Relaxed structures: Pa-3 PtAs2(110) on I-42d CuInS2(101)

2 cells of PtAs2(110) on 3 of CuInS2(101), with [1-1-1] along [1-3-1]; the film is strained by +3.3% and −2.8% in the plane and +0.5% along its normal. The learned potential PET-MAD placed the film on the substrate, for up to three pairs of terminations. DFT then relaxed up to 6 Å on each side of the interface, with the rest of the substrate held and the rest of the film rigid, and the same atoms of each slab alone.

The interface (88 As, 30 Cu, 30 In, 44 Pt and 60 S atoms), relaxed in r2SCAN+rVV10:
252
Lattice="8.2456 6.1944 0 -8.2456 6.1944 0 0 0 61.44" pbc="T T F"
S 1.465 2.058 6.819
S -1.284 8.253 6.819
S 4.213 8.253 6.819
Cu -0.006 0.662 7.456
Cu -2.754 6.857 7.456
Cu 2.743 6.857 7.456
Cu 0.31 3.42 8.107
Cu -2.439 9.614 8.107
Cu 3.059 9.614 8.107
S -4.255 5.568 8.286
S 1.242 5.568 8.286
S 6.739 5.568 8.286
In -5.601 7.635 8.867
In -0.104 7.635 8.867
In 5.393 7.635 8.867
S -1.273 3.237 9.651
S 4.224 3.237 9.651
S 1.476 9.432 9.651
In -2.747 5.154 10.235
In 2.75 5.154 10.235
In 0.001 11.348 10.235
S -6.851 7.053 10.975
S -1.354 7.053 10.975
S 4.143 7.053 10.975
Cu 0.013 2.629 11.457
Cu -2.736 8.823 11.457
Cu 2.762 8.823 11.457
S -4.282 4.486 12.069
S 1.215 4.486 12.069
S -1.534 10.68 12.069
Cu -5.497 6.339 12.685
Cu 0 6.339 12.685
Cu 5.497 6.339 12.685
S -1.374 1.927 13.158
S -4.123 8.122 13.158
S 1.374 8.122 13.158
In -2.748 3.852 13.916
In 2.748 3.852 13.916
In 0 10.046 13.916
S -6.712 5.705 14.532
S -1.215 5.705 14.532
S 4.282 5.705 14.532
In 0 1.364 15.148
In -2.748 7.559 15.148
In 2.748 7.559 15.148
S -4.123 3.289 15.907
S 1.374 3.289 15.907
S -1.374 9.483 15.907
Cu -5.497 5.071 16.38
Cu 0 5.071 16.38
Cu 5.497 5.071 16.38
S -4.282 6.925 16.995
S 1.215 6.925 16.995
S 6.712 6.925 16.995
Cu -2.748 2.584 17.611
Cu 2.748 2.584 17.611
Cu 0 8.778 17.611
S -1.374 4.367 18.084
S 4.123 4.367 18.084
S 1.374 10.561 18.084
In 0 0.097 18.843
In -2.748 6.291 18.843
In 2.749 6.291 18.843
S 1.534 1.95 19.459
S -1.215 8.144 19.459
S 4.282 8.144 19.459
In 0 3.803 20.074
In -2.748 9.998 20.074
In 2.748 9.998 20.074
S -4.123 5.728 20.833
S 1.374 5.728 20.833
S 6.871 5.728 20.833
Cu -5.497 7.51 21.306
Cu 0 7.51 21.306
Cu 5.497 7.51 21.306
S -1.534 3.17 21.922
S 3.963 3.17 21.922
S 1.215 9.364 21.922
Cu -2.748 5.023 22.538
Cu 2.748 5.023 22.538
Cu 0 11.217 22.538
S -6.871 6.806 23.01
S -1.374 6.806 23.01
S 4.123 6.806 23.01
In 0 2.536 23.769
In -2.748 8.73 23.769
In 2.748 8.73 23.769
S -3.963 4.389 24.385
S 1.534 4.389 24.385
S -1.215 10.584 24.385
In -5.497 6.243 25.001
In 0 6.243 25.001
In 5.497 6.243 25.001
S -4.166 8.2 25.725
S 1.39 8.151 25.735
S -1.392 1.994 25.753
Cu 0.041 9.944 26.176
Cu -2.784 3.756 26.264
Cu 2.749 3.814 26.271
S -7.08 5.634 26.803
S -1.605 5.646 26.817
S 4.116 5.548 26.963
Cu 0.016 1.339 27.433
Cu 2.797 7.384 27.358
Cu -2.853 7.482 27.462
S -1.364 9.218 27.816
S 4.047 9.238 27.909
S 1.396 3.063 27.969
In -5.496 5.071 28.636
In -0.155 4.856 28.676
In 5.691 4.935 28.86
S 1.622 6.523 29.108
S -1.225 0.931 29.304
S -4.129 6.996 29.267
In 0.177 8.4 29.566
In -3.157 2.429 30.098
In 2.497 2.538 30.208
S -1.832 4.558 30.534
S 1.478 10.274 30.521
As -0.048 1.526 31.343
S 5.391 4.692 31.3
As -1.412 7.758 31.618
As 2.305 6.15 32.305
Pt -0.583 3.746 32.389
Pt 3.416 3.844 32.414
As -5.667 6.243 32.36
As 4.172 7.765 32.435
Pt -0.867 9.992 32.516
Pt -4.971 3.915 32.554
As -3.748 7.748 32.578
As 7.609 6.203 33.247
As -0.706 6.153 33.353
As 1.431 3.104 33.625
As 1.209 9.229 33.582
As -1.736 3.102 34.519
As -3.67 4.581 34.47
As 4.528 4.645 34.528
Pt 1.361 6.933 34.549
Pt -6.804 6.957 34.51
Pt 5.536 6.985 34.47
Pt -2.724 6.929 34.649
As -1.833 9.315 34.652
As 1.389 4.607 35.52
As 1.373 10.782 35.472
As -4.79 7.692 35.748
As 3.454 7.674 35.687
Pt -4.788 3.839 36.638
As 6.614 6.238 36.642
As 0.296 1.48 36.658
Pt -0.662 3.841 36.675
Pt 3.453 3.862 36.675
As -1.609 6.199 36.724
As 0.282 7.693 36.694
Pt -0.677 10.074 36.7
As -4.795 6.212 37.642
As 3.45 6.212 37.642
As -2.727 3.112 37.84
As -2.727 9.307 37.84
As 2.348 3.128 38.803
As 0.427 4.571 38.807
Pt -6.859 6.945 38.804
Pt -2.737 6.946 38.809
Pt 1.386 6.945 38.804
Pt 5.508 6.946 38.809
As 2.347 9.323 38.803
As 0.427 10.765 38.807
As -2.745 4.582 39.77
As 5.501 4.582 39.77
As -0.676 1.484 39.972
As -0.676 7.679 39.972
Pt -4.798 3.85 40.936
Pt -0.675 3.847 40.936
Pt 3.448 3.85 40.936
As -5.749 6.209 40.939
As 2.497 6.209 40.939
As -3.851 7.684 40.938
As 4.394 7.684 40.938
Pt -0.675 10.041 40.936
As -0.672 6.212 41.903
As 7.573 6.212 41.903
As 1.395 3.112 42.101
As 1.395 9.307 42.101
As -1.775 3.128 43.065
As -3.696 4.571 43.069
As 4.55 4.571 43.069
Pt -6.86 6.946 43.07
Pt -2.736 6.945 43.066
Pt 1.386 6.946 43.07
Pt 5.509 6.945 43.066
As -1.775 9.323 43.065
As 1.378 4.582 44.031
As 1.378 10.777 44.031
As -4.798 7.679 44.233
As 3.447 7.679 44.233
As 0.272 1.49 45.2
Pt -4.798 3.847 45.197
Pt -0.675 3.85 45.198
Pt 3.448 3.847 45.197
As -1.626 6.209 45.2
As 6.62 6.209 45.2
As 0.272 7.684 45.2
Pt -0.675 10.044 45.198
As -4.795 6.212 46.164
As 3.45 6.212 46.164
As -2.727 3.112 46.362
As -2.727 9.307 46.362
As 2.348 3.128 47.326
As 0.427 4.571 47.33
Pt -6.859 6.945 47.327
Pt -2.737 6.946 47.332
Pt 1.386 6.945 47.327
Pt 5.508 6.946 47.332
As 2.347 9.323 47.326
As 0.427 10.765 47.33
As -2.745 4.582 48.293
As 5.501 4.582 48.293
As -0.676 1.484 48.495
As -0.676 7.679 48.495
Pt -4.825 3.849 49.444
Pt 3.42 3.849 49.444
As -3.899 7.681 49.423
As 4.347 7.681 49.423
Pt -0.661 3.845 49.474
As -5.801 6.217 49.491
As 2.445 6.217 49.491
Pt -0.661 10.039 49.474
As -0.638 6.214 50.42
As 7.607 6.214 50.42
As 1.4 3.125 50.722
As 1.4 9.319 50.722
As -1.82 3.052 51.549
As -3.647 4.616 51.458
As 4.599 4.616 51.458
Pt -2.748 6.949 51.482
Pt 5.498 6.949 51.482
As -1.82 9.246 51.549
Pt -6.872 6.946 51.701
Pt 1.373 6.946 51.701
As 1.456 4.614 52.715
As 1.456 10.808 52.715
As -4.745 7.71 52.905
As 3.5 7.71 52.905
Pt -0.706 3.78 53.524
Pt -0.706 9.974 53.524
Pt -4.569 3.973 53.563
Pt 3.676 3.973 53.563
As -1.672 6.103 53.612
As 6.573 6.103 53.612
As 0.209 1.54 53.84
As 0.209 7.734 53.84
As -3.968 6.088 54.651
As 4.277 6.088 54.651

The strained slab of Pa-3 PtAs2(110) alone (88 As and 44 Pt atoms), relaxed in r2SCAN+rVV10:
132
Lattice="8.2456 6.1944 0 -8.2456 6.1944 0 0 0 38.4" pbc="T T F"
As -1.427 1.621 7.633
As -1.426 7.816 7.633
As -5.676 6.11 8.439
As 2.569 6.11 8.439
Pt -0.866 3.745 8.738
As -3.762 7.762 8.652
As 4.483 7.762 8.651
Pt -0.866 9.94 8.738
Pt -4.755 3.872 8.772
Pt 3.491 3.872 8.772
As -0.731 6.198 9.409
As 7.515 6.198 9.409
As 1.345 3.026 9.543
As 1.345 9.221 9.543
Pt -6.832 6.932 10.579
Pt 1.413 6.932 10.579
As -3.658 4.653 10.716
As 4.588 4.653 10.716
As -1.83 3.093 10.806
Pt -2.725 6.96 10.775
Pt 5.52 6.96 10.774
As -1.83 9.287 10.806
As 1.374 4.549 11.529
As 1.374 10.743 11.53
As -4.825 7.677 11.851
As 3.42 7.677 11.851
As 0.321 1.469 12.779
Pt -4.82 3.839 12.797
Pt -0.65 3.844 12.827
Pt 3.426 3.84 12.797
As -1.594 6.207 12.85
As 6.652 6.207 12.85
As 0.32 7.663 12.779
Pt -0.65 10.038 12.827
As -4.799 6.203 13.778
As 3.446 6.203 13.778
As -2.732 3.103 13.976
As -2.732 9.298 13.976
As 2.343 3.119 14.94
As 0.423 4.561 14.944
Pt -6.863 6.936 14.941
Pt -2.741 6.936 14.946
Pt 1.382 6.936 14.941
Pt 5.504 6.936 14.946
As 2.343 9.313 14.94
As 0.423 10.756 14.944
As -2.749 4.573 15.907
As 5.497 4.573 15.907
As -0.68 1.475 16.109
As -0.68 7.669 16.109
Pt -4.802 3.841 17.073
Pt -0.679 3.838 17.073
Pt 3.444 3.841 17.073
As -5.753 6.2 17.075
As 2.493 6.2 17.075
As -3.855 7.675 17.075
As 4.39 7.675 17.075
Pt -0.679 10.032 17.073
As -0.677 6.203 18.04
As 7.569 6.203 18.04
As 1.391 3.103 18.238
As 1.391 9.298 18.238
As -1.779 3.119 19.201
As -3.7 4.561 19.206
As 4.545 4.561 19.206
Pt -6.864 6.936 19.207
Pt -2.74 6.936 19.203
Pt 1.381 6.936 19.207
Pt 5.505 6.936 19.203
As -1.779 9.313 19.201
As 1.374 4.573 20.168
As 1.374 10.767 20.168
As -4.802 7.669 20.37
As 3.443 7.669 20.37
As 0.267 1.481 21.336
Pt -4.802 3.838 21.334
Pt -0.679 3.841 21.334
Pt 3.444 3.838 21.334
As -1.63 6.2 21.337
As 6.616 6.2 21.337
As 0.267 7.675 21.336
Pt -0.679 10.035 21.334
As -4.799 6.203 22.301
As 3.446 6.203 22.301
As -2.732 3.103 22.499
As -2.732 9.298 22.499
As 2.343 3.119 23.463
As 0.423 4.561 23.467
Pt -6.863 6.936 23.464
Pt -2.741 6.936 23.468
Pt 1.382 6.936 23.464
Pt 5.504 6.936 23.468
As 2.343 9.313 23.463
As 0.423 10.756 23.467
As -2.749 4.573 24.43
As 5.497 4.573 24.43
As -0.68 1.475 24.631
As -0.68 7.669 24.631
Pt -4.83 3.84 25.581
Pt -0.665 3.836 25.61
Pt 3.416 3.84 25.581
As -5.805 6.208 25.628
As 2.441 6.208 25.628
As -3.903 7.672 25.56
As 4.343 7.672 25.56
Pt -0.665 10.03 25.61
As -0.642 6.205 26.556
As 7.603 6.205 26.556
As 1.395 3.115 26.859
As 1.395 9.31 26.859
As -3.651 4.607 27.595
As 4.595 4.607 27.595
Pt -2.752 6.94 27.619
Pt 5.494 6.94 27.619
As -1.825 3.043 27.686
As -1.825 9.237 27.686
Pt -6.876 6.936 27.838
Pt 1.369 6.936 27.838
As 1.452 4.604 28.852
As 1.452 10.799 28.852
As -4.75 7.701 29.042
As 3.496 7.701 29.042
Pt -0.71 3.77 29.661
Pt -4.573 3.963 29.7
Pt 3.672 3.963 29.7
As -1.676 6.093 29.749
As 6.569 6.093 29.749
Pt -0.71 9.965 29.661
As 0.205 1.531 29.977
As 0.205 7.725 29.977
As -3.972 6.079 30.788
As 4.273 6.079 30.788

The interface (88 As, 30 Cu, 30 In, 44 Pt and 60 S atoms), relaxed in r2SCAN+rVV10:
252
Lattice="8.2456 6.1944 0 -8.2456 6.1944 0 0 0 61.44" pbc="T T F"
S -4.144 5.666 6.791
S 1.353 5.666 6.791
S 6.85 5.666 6.791
S -1.138 3.288 7.992
S 4.359 3.288 7.992
S 1.611 9.483 7.992
In -5.107 7.411 8.076
In 0.39 7.411 8.076
In 5.887 7.411 8.076
In -2.731 5.019 8.656
In 2.766 5.019 8.656
In 0.017 11.214 8.656
S -6.98 7.021 9.573
S -1.483 7.021 9.573
S 4.014 7.021 9.573
Cu -0.102 2.672 9.931
Cu -2.851 8.867 9.931
Cu 2.646 8.867 9.931
S -4.26 4.461 10.576
S 1.237 4.461 10.576
S -1.512 10.655 10.576
Cu -5.479 6.309 11.178
Cu 0.018 6.309 11.178
Cu 5.515 6.309 11.178
S -1.388 1.922 11.687
S -4.137 8.117 11.687
S 1.36 8.117 11.687
In -2.748 3.852 12.435
In 2.748 3.852 12.435
In 0 10.046 12.435
S -6.712 5.705 13.051
S -1.215 5.705 13.051
S 4.282 5.705 13.051
In 0 1.364 13.667
In -2.748 7.559 13.667
In 2.748 7.559 13.667
S -4.123 3.289 14.426
S 1.374 3.289 14.426
S -1.374 9.483 14.426
Cu -5.497 5.071 14.898
Cu 0 5.071 14.898
Cu 5.497 5.071 14.898
S -4.282 6.925 15.514
S 1.215 6.925 15.514
S 6.712 6.925 15.514
Cu -2.748 2.584 16.13
Cu 2.748 2.584 16.13
Cu 0 8.778 16.13
S -1.374 4.367 16.603
S 4.123 4.367 16.603
S 1.374 10.561 16.603
In 0 0.097 17.361
In -2.748 6.291 17.361
In 2.749 6.291 17.361
S 1.534 1.95 17.977
S -1.215 8.144 17.977
S 4.282 8.144 17.977
In 0 3.803 18.593
In -2.748 9.998 18.593
In 2.748 9.998 18.593
S -4.123 5.728 19.352
S 1.374 5.728 19.352
S 6.871 5.728 19.352
Cu -5.497 7.51 19.825
Cu 0 7.51 19.825
Cu 5.497 7.51 19.825
S -1.534 3.17 20.441
S 3.963 3.17 20.441
S 1.215 9.364 20.441
Cu -2.748 5.023 21.056
Cu 2.748 5.023 21.056
Cu 0 11.217 21.056
S -6.871 6.806 21.529
S -1.374 6.806 21.529
S 4.123 6.806 21.529
In 0 2.536 22.288
In -2.748 8.73 22.288
In 2.748 8.73 22.288
S -3.963 4.389 22.904
S 1.534 4.389 22.904
S -1.215 10.584 22.904
In -5.497 6.243 23.519
In 0 6.243 23.519
In 5.497 6.243 23.519
S -1.374 1.972 24.278
S -4.123 8.167 24.278
S 1.374 8.167 24.278
Cu -2.748 3.755 24.751
Cu 2.748 3.755 24.751
Cu 0 9.95 24.751
S -7.031 5.609 25.367
S -1.534 5.609 25.367
S 3.963 5.609 25.367
Cu 2.809 7.489 25.907
Cu -0.025 1.263 26.015
Cu -2.741 7.476 25.994
S -1.389 9.285 26.444
S 1.392 3.023 26.48
S 4.188 9.207 26.473
In -0.056 4.892 27.226
In -5.427 4.952 27.153
In 5.57 5.063 27.191
S 1.386 6.875 27.579
S -3.948 6.833 27.855
S 7.109 6.889 27.959
In 0.004 8.743 28.443
In 2.713 2.449 28.527
In -2.83 2.432 28.593
S 4.025 4.497 29.054
S 1.413 10.698 29.15
S -1.411 4.361 29.261
Cu 2.433 6.105 29.399
Cu -2.376 6.392 29.402
Cu 0.336 0.303 29.838
S 3.68 7.833 30.157
S -1.463 8.203 30.332
Cu -2.597 10.199 30.547
S 1.597 2.013 30.707
Cu 2.628 9.718 30.799
Cu -0.021 3.651 30.995
As 0.82 5.851 31.213
As -0.955 11.584 31.487
As -3.485 4.026 32.324
As -5.532 5.339 32.428
Pt -0.305 7.706 32.431
Pt -0.552 1.424 32.51
As 4.475 3.856 32.535
Pt -4.697 7.719 32.494
Pt 3.734 7.93 32.549
As 2.73 5.602 32.649
As -0.398 3.845 33.313
As -0.429 10.07 33.337
As -2.555 6.987 33.459
As 5.704 6.984 33.65
Pt -2.482 4.684 34.536
As 0.633 0.797 34.59
As 2.519 2.306 34.582
Pt 5.702 4.636 34.597
Pt 1.606 4.676 34.64
As 0.675 7.057 34.568
As 2.599 8.539 34.594
Pt 1.624 10.863 34.578
As -2.472 2.341 35.531
As -2.509 8.455 35.473
As -4.548 5.405 35.731
As 3.662 5.408 35.789
Pt -0.444 1.559 36.725
As 0.496 3.923 36.736
As -1.405 5.403 36.701
As 6.839 5.383 36.707
Pt -4.565 7.752 36.696
Pt -0.449 7.764 36.697
Pt 3.689 7.772 36.712
As 0.508 10.129 36.708
As -4.563 3.925 37.676
As 3.683 3.925 37.676
As -6.631 7.02 37.874
As 1.615 7.02 37.874
As -1.54 2.283 38.842
Pt -2.499 4.658 38.839
Pt 1.625 4.658 38.843
Pt 5.747 4.658 38.839
As -3.46 7.036 38.838
As 4.785 7.036 38.838
As -1.54 8.478 38.842
Pt 1.625 10.853 38.843
As 1.632 2.295 39.804
As 1.632 8.489 39.804
As -0.437 5.391 40.006
As -0.437 11.586 40.006
Pt -0.438 1.56 40.97
As -3.61 3.922 40.973
As 4.636 3.922 40.973
As -5.507 5.397 40.973
As 2.739 5.397 40.973
Pt -4.561 7.757 40.971
Pt -0.438 7.754 40.97
Pt 3.685 7.757 40.971
As -0.44 3.925 41.937
As -0.44 10.119 41.937
As -2.508 7.02 42.135
As 5.738 7.02 42.135
As 0.663 0.841 43.099
As 2.583 2.283 43.103
Pt -2.498 4.658 43.105
Pt 1.624 4.658 43.1
Pt 5.747 4.658 43.105
As 0.663 7.036 43.099
As 2.583 8.478 43.103
Pt 1.624 10.852 43.1
As -2.49 2.295 44.066
As -2.49 8.489 44.066
As -4.56 5.391 44.268
As 3.686 5.391 44.268
Pt -0.438 1.563 45.232
As 0.513 3.922 45.234
As -1.384 5.397 45.234
As 6.861 5.397 45.234
Pt -4.56 7.754 45.232
Pt -0.438 7.757 45.232
Pt 3.685 7.754 45.232
As 0.513 10.116 45.234
As -4.563 3.925 46.199
As 3.683 3.925 46.199
As -6.631 7.02 46.397
As 1.615 7.02 46.397
As -1.54 2.283 47.365
Pt -2.499 4.658 47.362
Pt 1.625 4.658 47.366
Pt 5.747 4.658 47.362
As -3.46 7.036 47.361
As 4.785 7.036 47.361
As -1.54 8.478 47.365
Pt 1.625 10.853 47.366
As 1.632 2.295 48.327
As 1.632 8.489 48.327
As -0.437 5.391 48.529
As -0.437 11.586 48.529
Pt -0.452 1.558 49.508
As -3.558 3.93 49.526
As 4.688 3.93 49.526
As -5.459 5.394 49.457
As 2.786 5.394 49.457
Pt -4.533 7.756 49.478
Pt -0.452 7.752 49.508
Pt 3.713 7.756 49.478
As -0.475 3.927 50.454
As -0.475 10.121 50.454
As -2.512 7.032 50.756
As 5.733 7.032 50.756
As 2.534 2.329 51.493
Pt 1.635 4.662 51.516
As 2.534 8.524 51.493
Pt 1.635 10.856 51.516
As 0.708 0.765 51.583
As 0.708 6.959 51.583
Pt -2.486 4.659 51.735
Pt 5.76 4.659 51.735
As -2.569 2.326 52.749
As -2.569 8.521 52.749
As -4.613 5.423 52.94
As 3.633 5.423 52.94
Pt -0.406 1.492 53.559
As 0.56 3.815 53.646
Pt -0.406 7.687 53.559
Pt -4.789 7.88 53.598
Pt 3.457 7.88 53.598
As 0.56 10.01 53.646
As -1.322 5.447 53.874
As 6.924 5.447 53.874
As 2.856 3.801 54.685
As 2.855 9.995 54.685
